Relaxed point defects in Y2Si3N4O3 (P21)

Each is one defect in a periodic cell, named by the atoms that it adds and removes. Nearby atoms may have rearranged, and its site needn't be the most stable one. Unless it was free, the lattice is the bulk crystal's, which may come from another functional.

One interstitial H atom (HN32O24Si24Y16, charge +1), loosely relaxed in r2SCAN+rVV10:
97
Lattice="-7.6908 -7.4788 -0.1468 7.6908 -7.4788 0.1468 -7.5354 0 9.6578" pbc="T T T"
Si -1.892 -7.529 0.086
Si 5.79 -7.51 0.193
Si -4.637 -6.402 0.185
Si 0.806 -8.517 0.298
Si 3.029 -6.399 0.327
Si 0.795 -1.04 0.273
N -5.68 -7.588 0.781
O 1.147 -10.064 0.894
N -5.235 -4.946 0.878
O 1.116 -2.564 0.933
N 2.024 -7.597 0.96
N -3.142 -6.762 0.953
N 4.55 -6.722 1.049
N 2.44 -4.944 1.039
N -0.648 -8.129 1.114
N -0.642 -0.592 1.06
O -0.825 -12.252 1.349
O -3.036 -2.668 1.32
O -3.057 -10.126 1.352
O -0.862 -4.764 1.375
Y -6.984 -6.239 2.235
Y -3.303 -12.312 2.259
Y -3.313 -4.827 2.284
Y -4.515 -8.604 2.441
Y 0.737 -6.215 2.397
Y -0.501 -10.137 2.479
Y -0.701 -2.494 2.508
Y 3.346 -8.569 2.626
H -2.073 -8.335 2.922
O -6.785 -8.511 3.399
O -4.637 -6.429 3.433
O 0.9 -8.542 3.551
O 3.053 -6.393 3.568
N -7.006 -4.341 3.697
N -4.515 -10.46 3.841
O -8.753 -6.311 3.835
N 0.671 -4.31 3.84
N -4.517 -2.987 3.847
N -1.956 -11.312 3.915
N -2.411 -8.603 3.873
N -2.401 -1.207 3.867
O -1.047 -6.313 4.011
N -2.006 -3.868 3.956
Si -2.997 -10.158 4.531
Si -8.46 -4.783 4.474
Si -0.769 -4.757 4.623
Si -3.002 -2.657 4.578
Si -5.762 -11.24 4.71
Si -5.748 -3.77 4.714
Si -9.512 -7.5 4.806
Si -6.808 -8.515 5.048
Si -1.786 -7.431 5.043
Si -4.575 -13.877 5.079
Si -4.586 -6.405 5.09
Si 0.9 -8.528 5.191
O -6.529 -10.055 5.667
N -5.577 -7.613 5.715
N -10.747 -6.706 5.657
O -6.531 -2.59 5.669
N -5.17 -12.422 5.788
N -8.248 -8.053 5.817
N 2.122 -7.61 5.85
N -3.075 -6.728 5.848
N -5.173 -4.952 5.799
N -0.539 -8.065 5.981
O -8.487 -4.765 6.11
O -2.915 -10.073 6.167
O -2.944 -2.658 6.235
O -0.784 -4.775 6.262
Y -3.223 -12.301 7.175
Y -11.951 -8.563 7.24
Y -6.902 -6.234 7.158
Y -3.239 -4.808 7.202
Y -8.302 -9.96 7.282
Y 0.807 -6.228 7.289
Y -8.279 -2.505 7.288
Y -4.272 -8.561 7.385
O -12.211 -6.401 8.187
O -6.731 -8.509 8.317
O -4.571 -6.401 8.33
O -6.712 -1.041 8.294
N -6.938 -11.801 8.583
N -10.01 -8.689 8.635
N -6.947 -4.308 8.608
N -9.614 -11.347 8.735
N -4.421 -10.481 8.706
N -9.613 -3.89 8.71
N -4.433 -2.984 8.748
N -2.322 -8.696 8.764
O -8.629 -6.342 8.808
O -0.967 -6.325 8.892
Si -10.615 -10.134 9.349
Si -8.375 -12.264 9.358
Si -8.381 -4.782 9.391
Si -2.918 -10.151 9.467
Si -5.655 -11.259 9.571
Si -5.676 -3.758 9.61

One interstitial H atom (HN64O48Si48Y32, charge -1), relaxed in r2SCAN+rVV10:
193
Lattice="-7.5354 -7.4788 9.6578 7.5354 -7.4788 -9.6578 7.8463 -7.4788 9.9514" pbc="T T T"
N 6.908 -8.096 -8.597
O 8.447 -8.51 -6.129
N 5.108 -8.73 -5.819
O 6.263 -6.308 -5.826
Si 4.529 -10.174 -5.095
Si 5.691 -7.52 -4.765
Si 8.432 -8.516 -4.485
O 8.691 -10.072 -3.868
N 6.953 -8.104 -3.756
N 4.47 -6.772 -3.838
O 4.578 -10.169 -3.439
Y 4.323 -12.319 -2.481
Y 4.343 -4.827 -2.505
Y 12.013 -12.313 -2.331
Y 6.941 -9.973 -2.261
Y 3.277 -8.572 -2.284
O 2.994 -13.892 -1.325
O 2.996 -6.413 -1.334
O 10.699 -13.891 -1.175
O 8.519 -8.556 -1.224
N 8.307 -11.83 -0.907
N 3.112 -10.476 -0.916
N 5.226 -8.7 -0.897
O 6.569 -13.811 -0.765
N 5.632 -11.359 -0.814
Si 4.63 -10.153 -0.191
Si 6.856 -12.27 -0.143
Si 1.868 -11.257 -0.058
Si 1.865 -3.779 -0.053
Si 9.568 -11.268 0.107
Si 5.805 -14.996 0.202
Si 5.814 -7.512 0.186
Si 13.5 -15.009 0.345
Si 3.044 -13.888 0.334
Si 0.822 -8.532 0.288
Si 3.054 -6.414 0.32
Si 0.82 -1.053 0.291
Si 8.517 -8.537 0.414
Si 10.752 -13.887 0.485
O 1.097 -10.074 0.899
N 2.06 -7.626 0.942
O 1.101 -2.595 0.916
N 2.039 -15.09 0.955
N 2.456 -12.432 1.036
N 2.453 -4.964 1.031
N 9.74 -15.097 1.091
N 4.564 -14.212 1.059
O 8.789 -10.076 1.057
N -0.606 -8.058 1.074
N 4.572 -6.735 1.051
N 7.071 -15.556 1.206
N 12.262 -14.234 1.206
N 10.158 -12.442 1.202
N 7.079 -8.07 1.196
O -0.84 -12.279 1.349
O -0.856 -4.782 1.351
O 6.838 -12.262 1.499
O 4.689 -10.153 1.466
Y 0.725 -13.717 2.437
Y 4.399 -12.313 2.423
Y 0.728 -6.256 2.381
Y 4.404 -4.837 2.412
Y 8.435 -13.717 2.529
Y -0.652 -10.011 2.549
Y -0.68 -2.509 2.514
Y 3.336 -16.055 2.628
Y 12.175 -12.374 2.639
Y 3.362 -8.567 2.619
Y 7.028 -9.983 2.654
Y 11.023 -16.082 2.76
O 0.933 -8.491 3.549
O 3.055 -13.893 3.565
O 3.089 -6.408 3.574
O 8.595 -16.015 3.692
O 10.748 -13.921 3.726
O 8.609 -8.53 3.688
N 0.663 -11.679 3.765
N 0.679 -4.343 3.832
N -2.395 -8.701 3.867
N -1.996 -3.897 3.949
N 5.296 -16.178 4.009
N 8.376 -11.811 3.978
N -1.935 -11.37 4.006
N 3.204 -10.451 3.972
N 5.318 -8.696 4.006
O -1.038 -6.338 3.986
O 6.665 -13.814 4.136
N 5.708 -11.36 4.095
Si -2.962 -10.171 4.576
Si -0.762 -4.799 4.611
Si 4.696 -17.63 4.718
Si -0.672 -12.361 4.666
Si 4.714 -10.145 4.713
Si 6.936 -12.27 4.757
Si 1.945 -11.231 4.806
Si 1.937 -3.774 4.842
Si 9.646 -11.263 4.986
Si -1.807 -7.522 4.951
Si 5.881 -14.995 5.097
H 0.456 -13.505 5.107
Si 5.891 -7.516 5.101
Si 3.117 -13.897 5.225
Si 0.909 -8.521 5.19
Si 3.133 -6.403 5.231
Si 8.578 -16.02 5.334
Si 8.596 -8.536 5.33
Si 10.806 -13.908 5.382
O 1.207 -10.056 5.816
N -3.045 -6.729 5.808
N 2.166 -15.148 5.855
N 4.647 -14.197 5.941
N 2.549 -12.416 5.897
N 2.132 -7.605 5.857
N 2.529 -4.952 5.934
O 8.856 -17.563 5.952
N 9.8 -15.111 6.003
O 8.872 -10.078 5.951
N -0.54 -8.073 5.96
N 4.651 -6.73 5.957
N 7.138 -15.56 6.11
N 10.212 -12.45 6.08
N 7.155 -8.076 6.108
O -2.969 -10.123 6.235
O -0.906 -12.132 6.32
O -0.772 -4.787 6.253
O 4.751 -17.633 6.375
O 6.925 -12.262 6.399
O 4.764 -10.142 6.369
Y 0.739 -13.672 7.142
Y 4.472 -12.316 7.305
Y 0.809 -6.243 7.29
Y 8.498 -13.725 7.436
Y -0.61 -9.991 7.403
Y -4.269 -8.582 7.384
Y 3.419 -8.578 7.525
Y 7.097 -17.464 7.57
Y 3.418 -16.052 7.555
Y 7.1 -9.987 7.561
O 0.995 -8.513 8.443
O 3.198 -13.89 8.471
O 8.678 -16.003 8.595
O 8.681 -8.526 8.598
N 0.749 -11.801 8.718
N -4.436 -10.464 8.753
N -2.319 -8.698 8.773
N 8.455 -19.301 8.882
N 3.273 -17.964 8.906
N 5.395 -16.195 8.934
O -0.965 -13.811 8.873
N 8.447 -11.813 8.889
N -1.927 -11.365 8.873
N 3.259 -10.476 8.883
N 5.378 -8.709 8.908
O 6.739 -21.304 9.039
N 5.788 -18.853 8.995
O 6.733 -13.816 9.041
N 5.777 -11.367 8.989
Si -0.682 -12.274 9.502
Si -2.917 -10.15 9.48
Si 4.793 -17.65 9.636
Si 4.777 -10.161 9.611
Si 7.015 -19.761 9.663
Si 7.003 -12.273 9.661
Si 2.013 -11.263 9.731
Si 5.971 -15.002 10.015
Si 3.214 -13.897 10.122
Si 0.979 -8.528 10.083
N 2.219 -15.115 10.735
O 1.257 -10.072 10.707
N 2.599 -12.447 10.823
N 4.727 -14.216 10.866
O -0.686 -12.271 11.148
O -2.862 -10.146 11.138
O 4.854 -17.663 11.289
O 4.825 -10.17 11.267
Y 0.891 -13.73 12.175
Y 4.553 -12.328 12.221
Y -0.518 -9.984 12.313
Y 3.519 -16.085 12.425
O 3.224 -13.903 13.373
N 0.829 -11.822 13.633
N -4.355 -10.475 13.642
N 3.362 -17.974 13.793
O -0.88 -13.814 13.789
N -1.838 -11.361 13.753
N 3.327 -10.499 13.782
Si -0.611 -12.273 14.414
Si 2.088 -11.27 14.646
Si 3.283 -13.898 15.03
N 2.285 -15.106 15.654
N 2.676 -12.449 15.737
O -0.618 -12.268 16.056
Y 0.964 -13.727 17.087

One interstitial H atom (HN64O48Si48Y32, atomic moments summing to 0.6 μB), relaxed in r2SCAN+rVV10:
193
Lattice="-7.5354 -7.4788 9.6578 7.5354 -7.4788 -9.6578 7.8463 -7.4788 9.9514" pbc="T T T"
N 6.925 -8.081 -8.593
O 8.457 -8.516 -6.126
N 5.142 -8.718 -5.792
O 6.346 -6.302 -5.745
Si 4.548 -10.168 -5.085
Si 5.712 -7.516 -4.722
Si 8.45 -8.518 -4.484
O 8.688 -10.073 -3.867
N 4.48 -6.756 -3.831
N 7.004 -8.044 -3.725
O 4.607 -10.161 -3.429
Y 4.329 -12.321 -2.477
Y 4.328 -4.842 -2.48
Y 12.019 -12.319 -2.333
Y 6.948 -9.979 -2.251
Y 3.277 -8.58 -2.277
O 2.999 -13.896 -1.327
O 2.998 -6.418 -1.328
O 10.698 -13.895 -1.178
O 8.526 -8.531 -1.218
N 8.306 -11.819 -0.916
N 3.113 -10.479 -0.907
N 5.231 -8.702 -0.893
O 6.583 -13.813 -0.767
N 5.636 -11.36 -0.808
Si 4.633 -10.154 -0.185
Si 6.861 -12.271 -0.143
Si 1.871 -11.261 -0.05
Si 1.873 -3.783 -0.055
Si 9.568 -11.263 0.098
Si 5.815 -14.998 0.198
Si 5.815 -7.518 0.194
Si 13.507 -15.002 0.349
Si 3.052 -13.895 0.33
Si 0.831 -8.531 0.284
Si 3.056 -6.416 0.327
Si 0.83 -1.061 0.286
Si 8.516 -8.536 0.425
Si 10.752 -13.893 0.48
N 2.057 -15.108 0.95
O 1.099 -10.073 0.912
O 1.101 -2.602 0.91
N 2.451 -12.446 1.04
N 2.058 -7.624 0.95
N 2.458 -4.964 1.035
N 9.75 -15.104 1.093
N 4.573 -14.214 1.053
O 8.794 -10.076 1.054
N -0.611 -8.067 1.06
N 4.574 -6.737 1.054
N 7.078 -15.555 1.208
N 12.268 -14.22 1.207
N 10.157 -12.442 1.191
N 7.077 -8.077 1.205
O -0.837 -12.26 1.359
O -0.846 -4.789 1.355
O 6.847 -12.266 1.5
O 4.687 -10.155 1.472
Y 0.722 -13.753 2.391
Y 4.411 -12.322 2.419
Y 0.74 -6.242 2.383
Y 4.409 -4.841 2.421
Y 8.433 -13.723 2.53
Y -0.69 -9.955 2.496
Y -0.667 -2.514 2.515
Y 3.362 -16.057 2.63
Y 12.125 -12.343 2.596
Y 3.356 -8.583 2.625
Y 7.029 -9.987 2.661
Y 11.04 -16.069 2.772
O 0.91 -8.536 3.542
O 3.116 -13.899 3.579
O 3.078 -6.419 3.572
O 8.609 -16.012 3.693
O 10.769 -13.906 3.727
O 8.607 -8.527 3.691
N 0.686 -4.34 3.831
N 0.694 -11.848 3.861
N -1.956 -11.316 3.947
N -2.404 -8.68 3.861
N 3.19 -17.952 3.993
N 5.312 -16.184 4.017
N 8.378 -11.815 3.982
N 3.191 -10.474 3.991
N 5.307 -8.702 4.012
O -1.026 -6.336 3.99
N -1.987 -3.894 3.95
O 6.669 -13.818 4.141
N 5.708 -11.365 4.097
Si -0.782 -12.291 4.617
Si -2.983 -10.138 4.572
Si -0.753 -4.795 4.614
Si 4.707 -17.634 4.724
Si 4.712 -10.155 4.719
H 0.846 -13.54 4.824
Si 6.938 -12.273 4.761
Si 1.944 -3.778 4.843
Si 1.97 -11.258 4.867
Si 9.641 -11.261 4.993
Si -1.803 -7.512 4.954
Si 5.9 -15.003 5.106
Si 5.89 -7.52 5.103
Si 3.156 -13.906 5.236
Si 0.901 -8.534 5.184
Si 3.13 -6.416 5.229
Si 8.595 -16.02 5.335
Si 8.596 -8.534 5.333
Si 10.817 -13.901 5.384
O 1.172 -10.08 5.805
N 2.132 -7.629 5.847
N -3.042 -6.732 5.815
N 2.185 -15.149 5.854
N 2.571 -12.44 5.944
N 2.527 -4.963 5.934
O 8.872 -17.561 5.959
N 9.818 -15.108 6.001
N 4.67 -14.215 5.97
O 8.873 -10.076 5.957
N -0.541 -8.078 5.96
N 4.648 -6.734 5.958
N 7.157 -15.564 6.116
N 10.222 -12.444 6.083
N 7.155 -8.077 6.111
O -2.937 -10.145 6.228
O -0.824 -12.257 6.259
O -0.767 -4.789 6.256
O 4.766 -17.64 6.38
O 6.929 -12.263 6.403
O 4.766 -10.153 6.375
Y 0.805 -13.725 7.243
Y 4.502 -12.325 7.33
Y 0.815 -6.246 7.286
Y 8.503 -13.726 7.433
Y -0.596 -9.982 7.416
Y -4.263 -8.581 7.384
Y 3.444 -16.065 7.546
Y 3.434 -8.578 7.529
Y 7.109 -17.471 7.568
Y 7.107 -9.986 7.564
O 0.995 -8.524 8.445
O 3.167 -13.899 8.474
O 8.687 -16.005 8.595
O 8.687 -8.53 8.596
N 0.761 -11.817 8.724
N -4.423 -10.476 8.747
N -2.307 -8.703 8.77
N 8.457 -19.295 8.887
N 3.274 -17.96 8.899
N 5.395 -16.191 8.927
O -0.953 -13.816 8.884
N 8.457 -11.82 8.887
N -1.908 -11.363 8.855
N 3.27 -10.475 8.891
N 5.385 -8.702 8.916
O 6.745 -21.297 9.047
N 5.788 -18.851 9.004
O 6.734 -13.812 9.037
N 5.79 -11.36 9.005
Si -0.676 -12.275 9.509
Si -2.906 -10.155 9.477
Si 4.79 -17.644 9.63
Si 4.785 -10.155 9.622
Si 7.019 -19.754 9.668
Si 7.016 -12.272 9.665
Si 2.023 -11.26 9.738
Si 5.968 -14.995 10.004
Si 3.208 -13.894 10.128
Si 0.984 -8.533 10.087
N 2.209 -15.105 10.746
O 1.255 -10.077 10.707
N 2.606 -12.442 10.831
N 4.724 -14.218 10.861
O -2.85 -10.156 11.134
O -0.687 -12.268 11.152
O 4.844 -17.643 11.285
O 4.839 -10.16 11.279
Y 0.887 -13.726 12.186
Y 4.557 -12.323 12.224
Y -0.508 -9.988 12.318
Y 3.498 -16.066 12.427
O 3.231 -13.897 13.377
N 0.838 -11.821 13.641
N 3.351 -17.962 13.794
O -0.88 -13.816 13.793
N -1.831 -11.366 13.756
N 3.343 -10.486 13.793
Si -0.604 -12.276 14.419
Si 2.101 -11.266 14.651
Si 3.287 -13.896 15.034
N 2.289 -15.105 15.655
N 2.687 -12.445 15.741
O -0.613 -12.27 16.062
Y 0.971 -13.725 17.091
